Relaxed structures: Cu3Mg2CdP4

In Cu3Mg2CdP4, every P atom was replaced by As or Sb. Each began in the structure of Cu3Mg2CdP4, and the atoms and the lattice relaxed within its symmetry.

Cu3Mg2CdP4 (P-42m), relaxed in PBEsol (GPAW):
{"group": "P-42m", "cell": {"a": 5.573, "c": 5.732}, "sites": [["Cd", "1d", 0.5, 0.5, 0], ["Cu", "1c", 0, 0, 0.5], ["Cu", "2e", 0, 0.5, 0], ["Mg", "2f", 0, 0.5, 0.5], ["P", "4n", 0.2064, 0.2064, 0.2131]]}

Cu3Mg2CdAs4 (P-42m), held on the lattice of Cu3Mg2CdP4, relaxed in PBEsol (GPAW):
{"group": "P-42m", "cell": {"a": 5.573, "c": 5.732}, "sites": [["As", "4n", 0.2054, 0.2054, 0.2121], ["Cd", "1d", 0.5, 0.5, 0], ["Cu", "1c", 0, 0, 0.5], ["Cu", "2e", 0, 0.5, 0], ["Mg", "2f", 0, 0.5, 0.5]]}
